Relaxed structures: Fm-3m Al(100) on I4/mcm CoSn2(110)

15 cells of Al(100) on 5 of CoSn2(110), with [01-2] along [1-10]; the film is strained by +1.5% and +0.0% in the plane and −0.7% along its normal. The learned potential PET-MAD placed the film on the substrate, for up to three pairs of terminations. DFT then relaxed up to 6 Å on each side of the interface, with the rest of the substrate held and the rest of the film rigid, and the same atoms of each slab alone.

The interface (Al90Co30Sn60), relaxed in r2SCAN+rVV10:
180
Lattice="-7.5978 4.6258 0 -10.8397 -9.2516 0 0 0 38.4" pbc="T T F"
Sn -11.423 -8.892 7.382
Sn -14.052 -7.292 7.384
Sn -8.845 -7.292 7.384
Sn -13.814 -4.266 7.382
Sn -8.607 -4.266 7.382
Sn -11.236 -2.666 7.384
Sn -6.029 -2.666 7.384
Sn -10.997 0.359 7.382
Sn -5.79 0.359 7.382
Sn -8.42 1.96 7.384
Sn -11.33 -5.781 8.799
Sn -13.721 -1.155 8.799
Sn -8.514 -1.155 8.799
Sn -3.307 -1.155 8.799
Sn -5.698 3.47 8.799
Co -10.133 -8.092 9.692
Co -13.934 -5.78 9.694
Co -8.727 -5.78 9.694
Co -12.524 -3.467 9.692
Co -7.317 -3.467 9.692
Co -11.118 -1.154 9.694
Co -5.911 -1.154 9.694
Co -9.708 1.159 9.692
Co -4.501 1.159 9.692
Co -8.301 3.472 9.694
Sn -15.13 -3.468 10.319
Sn -9.923 -3.468 10.319
Sn -4.716 -3.468 10.319
Sn -7.107 1.158 10.319
Sn -1.9 1.158 10.319
Sn -10.08 -6.545 11.835
Sn -12.587 -5.019 11.835
Sn -7.38 -5.019 11.835
Sn -12.471 -1.919 11.835
Sn -7.264 -1.919 11.835
Sn -9.771 -0.393 11.835
Sn -4.563 -0.393 11.835
Sn -9.655 2.707 11.835
Sn -4.448 2.707 11.835
Sn -6.954 4.233 11.835
Sn -15.13 -3.469 13.306
Sn -9.923 -3.469 13.306
Sn -4.716 -3.469 13.306
Sn -7.106 1.156 13.306
Sn -1.899 1.156 13.306
Co -10.136 -8.095 14.046
Co -13.934 -5.782 14.046
Co -8.727 -5.782 14.046
Co -12.526 -3.469 14.046
Co -7.319 -3.469 14.046
Co -11.118 -1.156 14.046
Co -5.911 -1.156 14.046
Co -9.71 1.156 14.046
Co -4.503 1.156 14.046
Co -8.302 3.469 14.046
Sn -11.337 -5.802 14.77
Sn -13.723 -1.156 14.792
Sn -8.511 -1.136 14.771
Sn -3.314 -1.143 14.864
Sn -5.695 3.455 14.863
Sn -13.882 -4.283 16.23
Sn -8.658 -4.222 16.216
Sn -11.196 -2.718 16.217
Sn -5.97 -2.658 16.231
Sn -11.421 -8.884 16.282
Sn -13.999 -7.325 16.279
Sn -8.779 -7.339 16.27
Sn -11.071 0.4 16.273
Sn -5.851 0.385 16.278
Sn -8.431 1.949 16.281
Sn -11.273 -5.777 17.716
Sn -13.729 -1.161 17.745
Sn -8.589 -1.166 17.718
Sn -3.318 -1.094 18
Sn -5.699 3.407 17.993
Co -8.689 -5.683 18.408
Co -12.517 -3.571 18.363
Co -7.343 -3.373 18.36
Co -11.173 -1.259 18.41
Co -8.309 3.471 18.45
Co -13.922 -5.866 18.507
Co -5.938 -1.082 18.505
Co -9.975 -8.023 18.623
Co -9.883 1.083 18.638
Sn -12.484 -8.056 19.224
Sn -15.003 -3.464 19.186
Sn -4.86 -3.481 19.18
Sn -7.366 1.116 19.206
Sn -9.932 -3.473 19.271
Co -4.53 1.156 19.426
Al -9.971 -6.244 20.425
Al -12.514 -5.082 20.377
Al -7.635 -4.573 20.366
Al -12.229 -2.376 20.374
Al -7.354 -1.87 20.376
Al -9.889 -0.706 20.428
Al -15.021 -6.027 20.761
Al -4.861 -0.916 20.767
Al -17.058 -4.144 21.027
Al -8.332 3.445 20.958
Al -10.449 1.796 21.055
Al -2.999 0.874 21.399
Al -6.055 1.436 21.406
Al -14.75 -2.151 21.554
Al -12.736 -0.174 21.552
Al -10.947 -4.486 22.585
Al -8.949 -2.476 22.572
Al -13.201 -6.218 22.946
Al -6.697 -0.733 22.945
Al -11.473 -8.445 22.968
Al -9.324 -6.661 23.041
Al -10.571 -0.306 23.045
Al -8.425 1.485 22.977
Al -7.211 -4.555 23.102
Al -15.041 -4.22 23.084
Al -4.861 -2.736 23.089
Al -12.682 -2.397 23.105
Al -2.723 -1.047 23.117
Al -6.34 3.349 23.121
Al -4.529 1.147 23.433
Al -11.237 -6.387 24.958
Al -9.112 -4.555 24.977
Al -12.989 -4.264 25.018
Al -17.024 -3.931 25.035
Al -6.911 -2.691 25.019
Al -10.785 -2.404 24.98
Al -14.842 -2.087 24.964
Al -8.661 -0.57 24.961
Al -12.655 -0.242 24.967
Al -10.473 1.601 25.034
Al -8.33 3.461 25.01
Al -15.17 -6.064 25.1
Al -4.729 -0.89 25.1
Al -2.473 1.009 25.087
Al -6.585 1.289 25.088
Al -11.391 -8.412 27.008
Al -9.223 -6.562 27.008
Al -13.201 -6.253 27.008
Al -7.055 -4.711 27.008
Al -11.033 -4.403 27.008
Al -15.011 -4.095 27.008
Al -4.887 -2.861 27.008
Al -8.865 -2.553 27.008
Al -12.843 -2.244 27.008
Al -2.719 -1.011 27.008
Al -6.697 -0.702 27.008
Al -10.675 -0.394 27.008
Al -4.529 1.148 27.008
Al -8.507 1.456 27.008
Al -6.339 3.307 27.008
Al -11.211 -6.408 29.009
Al -15.189 -6.1 29.009
Al -9.043 -4.558 29.009
Al -13.021 -4.25 29.009
Al -16.999 -3.941 29.009
Al -6.875 -2.708 29.009
Al -10.853 -2.399 29.009
Al -14.831 -2.091 29.009
Al -4.707 -0.858 29.009
Al -8.685 -0.549 29.009
Al -12.663 -0.241 29.009
Al -2.539 0.993 29.009
Al -6.517 1.301 29.009
Al -10.495 1.61 29.009
Al -8.327 3.46 29.009
Al -11.39 -8.414 31.026
Al -9.222 -6.563 31.026
Al -13.2 -6.255 31.026
Al -7.054 -4.713 31.026
Al -11.032 -4.405 31.026
Al -15.01 -4.096 31.026
Al -4.886 -2.863 31.026
Al -8.864 -2.554 31.026
Al -12.842 -2.246 31.026
Al -2.718 -1.012 31.026
Al -6.696 -0.704 31.026
Al -10.674 -0.396 31.026
Al -4.528 1.146 31.026
Al -8.506 1.455 31.026
Al -6.338 3.305 31.026

The strained slab of Fm-3m Al(100) alone (Al90), relaxed in r2SCAN+rVV10:
90
Lattice="-7.5978 4.6258 0 -10.8397 -9.2516 0 0 0 24" pbc="T T F"
Al -11.215 -6.411 7.035
Al -15.193 -6.103 7.035
Al -9.047 -4.561 7.035
Al -13.025 -4.252 7.035
Al -17.003 -3.944 7.035
Al -6.879 -2.71 7.035
Al -10.857 -2.402 7.035
Al -14.835 -2.093 7.035
Al -4.711 -0.86 7.035
Al -8.689 -0.552 7.035
Al -12.667 -0.243 7.035
Al -2.543 0.99 7.035
Al -6.521 1.299 7.035
Al -10.499 1.607 7.035
Al -8.331 3.458 7.035
Al -11.394 -8.415 9.022
Al -9.226 -6.565 9.022
Al -13.204 -6.257 9.022
Al -7.058 -4.715 9.022
Al -11.036 -4.406 9.022
Al -15.014 -4.098 9.022
Al -4.89 -2.864 9.022
Al -8.868 -2.556 9.022
Al -12.846 -2.248 9.022
Al -2.722 -1.014 9.022
Al -6.7 -0.706 9.022
Al -10.678 -0.397 9.022
Al -4.532 1.145 9.022
Al -8.51 1.453 9.022
Al -6.342 3.303 9.022
Al -11.215 -6.41 11.015
Al -15.193 -6.102 11.015
Al -9.047 -4.56 11.015
Al -13.025 -4.252 11.015
Al -17.003 -3.943 11.015
Al -6.88 -2.71 11.015
Al -10.857 -2.401 11.015
Al -14.835 -2.093 11.015
Al -4.712 -0.859 11.015
Al -8.689 -0.551 11.015
Al -12.667 -0.243 11.015
Al -2.544 0.991 11.015
Al -6.522 1.299 11.015
Al -10.499 1.608 11.015
Al -8.331 3.458 11.015
Al -11.395 -8.415 13.004
Al -9.227 -6.564 13.004
Al -13.205 -6.256 13.004
Al -7.059 -4.714 13.004
Al -11.037 -4.406 13.004
Al -15.015 -4.097 13.004
Al -4.891 -2.864 13.004
Al -8.869 -2.555 13.004
Al -12.847 -2.247 13.004
Al -2.723 -1.013 13.004
Al -6.701 -0.705 13.004
Al -10.679 -0.397 13.004
Al -4.533 1.145 13.004
Al -8.511 1.454 13.004
Al -6.343 3.304 13.004
Al -11.215 -6.411 15.006
Al -15.193 -6.103 15.006
Al -9.047 -4.561 15.006
Al -13.025 -4.253 15.006
Al -17.003 -3.944 15.006
Al -6.879 -2.711 15.006
Al -10.857 -2.402 15.006
Al -14.835 -2.094 15.006
Al -4.711 -0.86 15.006
Al -8.689 -0.552 15.006
Al -12.667 -0.243 15.006
Al -2.543 0.99 15.006
Al -6.521 1.298 15.006
Al -10.499 1.607 15.006
Al -8.331 3.457 15.006
Al -11.394 -8.416 17.023
Al -9.226 -6.566 17.023
Al -13.204 -6.258 17.023
Al -7.058 -4.716 17.023
Al -11.036 -4.407 17.023
Al -15.014 -4.099 17.023
Al -4.89 -2.865 17.023
Al -8.868 -2.557 17.023
Al -12.846 -2.249 17.023
Al -2.722 -1.015 17.023
Al -6.7 -0.707 17.023
Al -10.678 -0.398 17.023
Al -4.532 1.144 17.023
Al -8.51 1.452 17.023
Al -6.342 3.302 17.023

The interface (Al90Co30Sn60), relaxed in r2SCAN+rVV10:
180
Lattice="-7.5978 4.6258 0 -10.8397 -9.2516 0 0 0 38.4" pbc="T T F"
Sn -9.465 -6.92 6.693
Sn -11.855 -2.294 6.693
Sn -6.648 -2.294 6.693
Sn -9.039 2.332 6.693
Sn -3.832 2.332 6.693
Sn -17.032 -5.479 7.576
Sn -11.825 -5.48 7.576
Sn -6.618 -5.479 7.576
Sn -9.009 -0.854 7.576
Sn -3.801 -0.854 7.576
Co -10.122 -8.092 8.969
Co -13.933 -5.793 8.966
Co -8.726 -5.793 8.966
Co -12.512 -3.466 8.969
Co -7.305 -3.467 8.969
Co -11.117 -1.167 8.966
Co -5.91 -1.167 8.966
Co -9.696 1.159 8.969
Co -4.489 1.159 8.969
Co -8.3 3.458 8.966
Sn -12.709 -8.109 9.269
Sn -15.1 -3.483 9.269
Sn -9.893 -3.483 9.269
Sn -4.686 -3.483 9.269
Sn -7.077 1.143 9.269
Sn -10.092 -6.536 11.003
Sn -12.575 -5.026 11.03
Sn -7.368 -5.026 11.03
Sn -12.483 -1.91 11.003
Sn -7.276 -1.91 11.003
Sn -9.759 -0.4 11.03
Sn -4.552 -0.4 11.03
Sn -9.666 2.715 11.003
Sn -4.459 2.715 11.003
Sn -6.943 4.226 11.03
Sn -15.13 -3.469 12.466
Sn -9.923 -3.469 12.466
Sn -4.716 -3.469 12.466
Sn -7.106 1.156 12.466
Sn -1.899 1.156 12.466
Co -10.136 -8.095 13.207
Co -13.934 -5.782 13.207
Co -8.727 -5.782 13.207
Co -12.526 -3.469 13.207
Co -7.319 -3.469 13.207
Co -11.118 -1.156 13.207
Co -5.911 -1.156 13.207
Co -9.71 1.156 13.207
Co -4.503 1.156 13.207
Co -8.302 3.469 13.207
Sn -11.331 -5.782 13.948
Sn -13.722 -1.156 13.948
Sn -8.515 -1.156 13.948
Sn -3.308 -1.156 13.948
Sn -5.698 3.469 13.948
Sn -8.756 -4.208 15.288
Sn -8.743 -7.306 15.433
Sn -5.969 -2.759 15.407
Sn -11.217 -2.689 15.419
Sn -5.855 0.366 15.422
Sn -8.314 1.941 15.39
Sn -3.13 1.888 15.394
Sn -11.44 -8.83 15.476
Sn -13.868 -4.205 15.459
Sn -11.061 0.375 15.475
Sn -13.822 -1.105 17.149
Sn -11.434 -5.9 17.248
Sn -3.228 -1.143 17.209
Sn -8.442 -1.003 17.181
Sn -5.681 3.407 17.235
Co -7.521 -3.419 17.332
Co -13.952 -5.816 17.412
Co -8.859 -5.634 17.388
Co -5.891 -1.239 17.426
Co -4.473 1.09 17.43
Co -9.627 1.207 17.428
Co -10.009 -8.042 17.518
Co -8.216 3.45 17.479
Co -12.468 -3.467 17.584
Co -11.065 -1.231 17.563
Sn -9.815 -3.49 18.475
Sn -11.21 0.749 19.225
Sn -14.317 -4.285 19.298
Sn -6.305 -2.889 19.337
Sn -2.993 1.812 19.285
Sn -5.637 0.155 19.45
Sn -8.153 1.766 19.394
Sn -11.249 -8.908 19.472
Sn -8.838 -6.768 19.557
Sn -12.196 -2.111 19.736
Al -10.744 -6.382 21.747
Al -14.7 -6.067 21.738
Al -8.543 -4.569 21.67
Al -12.497 -4.292 21.744
Al -10.197 -2.437 21.673
Al -14.339 -2.024 21.728
Al -8.199 -0.531 21.723
Al -9.994 1.648 21.733
Al -16.521 -4.011 21.753
Al -4.178 -0.828 21.771
Al -12.137 -0.178 21.835
Al -2.039 1.01 21.788
Al -7.821 3.456 21.822
Al -6.01 1.399 21.851
Al -6.426 -2.667 21.964
Al -10.872 -8.375 23.733
Al -8.73 -6.541 23.704
Al -12.728 -6.236 23.722
Al -6.569 -4.714 23.73
Al -10.525 -4.388 23.691
Al -14.502 -4.057 23.689
Al -4.351 -2.817 23.745
Al -12.312 -2.24 23.701
Al -2.189 -0.988 23.734
Al -6.19 -0.654 23.745
Al -10.169 -0.392 23.704
Al -4.025 1.169 23.742
Al -8.029 1.451 23.739
Al -8.387 -2.543 23.767
Al -5.821 3.346 23.776
Al -10.703 -6.384 25.706
Al -14.674 -6.062 25.722
Al -8.548 -4.546 25.701
Al -12.513 -4.226 25.699
Al -16.489 -3.907 25.712
Al -6.373 -2.689 25.709
Al -10.368 -2.373 25.715
Al -14.32 -2.081 25.689
Al -4.198 -0.826 25.718
Al -8.181 -0.528 25.715
Al -12.164 -0.222 25.696
Al -2.033 1.021 25.7
Al -6.006 1.326 25.713
Al -9.988 1.62 25.722
Al -7.82 3.488 25.727
Al -10.885 -8.391 27.704
Al -8.717 -6.541 27.704
Al -12.695 -6.232 27.704
Al -6.549 -4.69 27.704
Al -10.527 -4.382 27.704
Al -14.505 -4.074 27.704
Al -4.381 -2.84 27.704
Al -8.359 -2.532 27.704
Al -12.337 -2.223 27.704
Al -2.213 -0.99 27.704
Al -6.191 -0.681 27.704
Al -10.169 -0.373 27.704
Al -4.023 1.169 27.704
Al -8.001 1.477 27.704
Al -5.833 3.328 27.704
Al -10.705 -6.387 29.706
Al -14.683 -6.079 29.706
Al -8.537 -4.537 29.706
Al -12.515 -4.229 29.706
Al -16.493 -3.92 29.706
Al -6.369 -2.687 29.706
Al -10.347 -2.378 29.706
Al -14.325 -2.07 29.706
Al -4.201 -0.836 29.706
Al -8.179 -0.528 29.706
Al -12.157 -0.22 29.706
Al -2.033 1.014 29.706
Al -6.011 1.322 29.706
Al -9.989 1.631 29.706
Al -7.821 3.481 29.706
Al -10.883 -8.393 31.723
Al -8.716 -6.542 31.723
Al -12.693 -6.234 31.723
Al -6.548 -4.692 31.723
Al -10.525 -4.384 31.723
Al -14.503 -4.075 31.723
Al -4.38 -2.842 31.723
Al -8.357 -2.533 31.723
Al -12.335 -2.225 31.723
Al -2.212 -0.991 31.723
Al -6.189 -0.683 31.723
Al -10.167 -0.375 31.723
Al -4.022 1.167 31.723
Al -7.999 1.476 31.723
Al -5.831 3.326 31.723

The interface (Al90Co30Sn60), relaxed in r2SCAN+rVV10:
180
Lattice="-7.5978 4.6258 0 -10.8397 -9.2516 0 0 0 38.4" pbc="T T F"
Sn -15.137 -3.467 7.123
Sn -9.93 -3.467 7.123
Sn -4.723 -3.467 7.123
Sn -7.113 1.159 7.123
Sn -1.906 1.159 7.123
Co -10.141 -8.098 8.067
Co -13.934 -5.782 8.067
Co -8.727 -5.782 8.067
Co -12.532 -3.472 8.067
Co -7.325 -3.472 8.067
Co -11.118 -1.156 8.067
Co -5.911 -1.156 8.067
Co -9.716 1.154 8.067
Co -4.509 1.154 8.067
Co -8.302 3.47 8.067
Sn -11.331 -5.782 8.384
Sn -13.722 -1.156 8.384
Sn -8.515 -1.156 8.384
Sn -3.308 -1.156 8.384
Sn -5.698 3.47 8.384
Sn -8.798 -7.326 10.125
Sn -13.87 -4.238 10.127
Sn -8.663 -4.238 10.127
Sn -11.189 -2.7 10.125
Sn -5.982 -2.7 10.125
Sn -11.053 0.388 10.127
Sn -5.846 0.388 10.127
Sn -0.639 0.388 10.127
Sn -8.372 1.925 10.125
Sn -3.165 1.925 10.125
Sn -11.331 -5.782 11.495
Sn -13.722 -1.156 11.495
Sn -8.515 -1.156 11.495
Sn -3.308 -1.156 11.495
Sn -5.699 3.47 11.495
Co -10.136 -8.095 12.304
Co -13.934 -5.782 12.304
Co -8.727 -5.782 12.304
Co -12.526 -3.469 12.304
Co -7.319 -3.469 12.304
Co -11.118 -1.156 12.304
Co -5.911 -1.156 12.304
Co -9.71 1.156 12.304
Co -4.503 1.156 12.304
Co -8.302 3.469 12.304
Sn -15.13 -3.469 13.045
Sn -9.923 -3.469 13.045
Sn -4.716 -3.469 13.045
Sn -7.106 1.156 13.045
Sn -1.899 1.156 13.045
Sn -10.066 -6.552 14.513
Sn -12.589 -5.013 14.512
Sn -7.382 -5.016 14.528
Sn -12.46 -1.924 14.525
Sn -7.261 -1.923 14.528
Sn -9.779 -0.39 14.525
Sn -4.572 -0.391 14.511
Sn -9.647 2.699 14.51
Sn -4.443 2.706 14.517
Sn -6.953 4.232 14.518
Sn -15.137 -3.482 15.994
Sn -9.903 -3.464 16.009
Sn -4.742 -3.471 16.002
Sn -7.1 1.163 15.985
Sn -1.899 1.152 15.969
Co -10.151 -8.095 16.717
Co -13.938 -5.785 16.714
Co -8.716 -5.792 16.741
Co -12.514 -3.472 16.725
Co -5.925 -1.15 16.735
Co -9.725 1.159 16.715
Co -4.486 1.151 16.704
Co -8.297 3.464 16.713
Co -7.326 -3.472 16.761
Co -11.123 -1.153 16.752
Sn -11.304 -5.79 17.477
Sn -13.734 -1.157 17.537
Sn -8.518 -1.154 17.549
Sn -3.332 -1.156 17.489
Sn -5.694 3.466 17.594
Sn -8.827 -7.427 18.907
Sn -13.936 -7.315 18.881
Sn -13.797 -4.281 18.88
Sn -11.202 -2.671 18.918
Sn -0.693 0.334 18.887
Sn -11.075 0.421 18.897
Sn -5.81 0.482 18.883
Sn -8.408 1.926 18.86
Sn -8.626 -4.32 19.019
Sn -6.042 -2.61 18.997
Al -12.608 -5.942 21.308
Al -16.656 -5.684 21.259
Al -6.571 -4.491 21.332
Al -8.331 -2.21 21.305
Al -2.281 -0.784 21.316
Al -10.848 -8.122 21.43
Al -8.738 -6.261 21.439
Al -10.513 -4.142 21.403
Al -4.366 -2.586 21.414
Al -12.396 -1.956 21.379
Al -10.117 -0.136 21.43
Al -4.045 1.405 21.414
Al -14.53 -3.803 21.484
Al -6.175 -0.468 21.457
Al -7.981 1.724 21.529
Al -12.868 -7.987 23.296
Al -14.66 -5.838 23.299
Al -8.529 -4.255 23.33
Al -12.5 -3.977 23.324
Al -6.379 -2.465 23.333
Al -10.351 -2.13 23.307
Al -12.156 0.028 23.312
Al -7.821 3.75 23.316
Al -10.695 -6.129 23.37
Al -16.493 -3.684 23.351
Al -14.339 -1.798 23.36
Al -4.2 -0.59 23.361
Al -8.168 -0.298 23.375
Al -5.996 1.586 23.354
Al -9.999 1.89 23.351
Al -10.88 -8.137 25.322
Al -8.714 -6.281 25.326
Al -12.701 -5.982 25.319
Al -16.665 -5.671 25.316
Al -6.546 -4.433 25.33
Al -10.525 -4.127 25.318
Al -14.498 -3.821 25.309
Al -4.379 -2.595 25.318
Al -8.358 -2.293 25.33
Al -12.326 -1.972 25.317
Al -2.199 -0.733 25.319
Al -6.185 -0.439 25.326
Al -10.174 -0.129 25.317
Al -4.015 1.421 25.319
Al -7.997 1.728 25.314
Al -12.87 -7.986 27.318
Al -10.702 -6.135 27.318
Al -14.68 -5.827 27.318
Al -8.534 -4.285 27.318
Al -12.512 -3.977 27.318
Al -16.49 -3.668 27.318
Al -6.366 -2.435 27.318
Al -10.344 -2.126 27.318
Al -14.322 -1.818 27.318
Al -4.198 -0.584 27.318
Al -8.176 -0.276 27.318
Al -12.154 0.032 27.318
Al -6.008 1.574 27.318
Al -9.986 1.883 27.318
Al -7.818 3.733 27.318
Al -10.88 -8.141 29.319
Al -8.712 -6.29 29.319
Al -12.69 -5.982 29.319
Al -16.668 -5.674 29.319
Al -6.544 -4.44 29.319
Al -10.522 -4.132 29.319
Al -14.5 -3.823 29.319
Al -4.376 -2.59 29.319
Al -8.354 -2.281 29.319
Al -12.332 -1.973 29.319
Al -2.208 -0.74 29.319
Al -6.186 -0.431 29.319
Al -10.164 -0.123 29.319
Al -4.018 1.419 29.319
Al -7.996 1.728 29.319
Al -12.868 -7.987 31.337
Al -10.7 -6.137 31.337
Al -14.678 -5.829 31.337
Al -8.533 -4.287 31.337
Al -12.51 -3.978 31.337
Al -16.488 -3.67 31.337
Al -6.365 -2.436 31.337
Al -10.342 -2.128 31.337
Al -14.32 -1.819 31.337
Al -4.197 -0.586 31.337
Al -8.175 -0.278 31.337
Al -12.152 0.031 31.337
Al -6.007 1.573 31.337
Al -9.984 1.881 31.337
Al -7.817 3.731 31.337
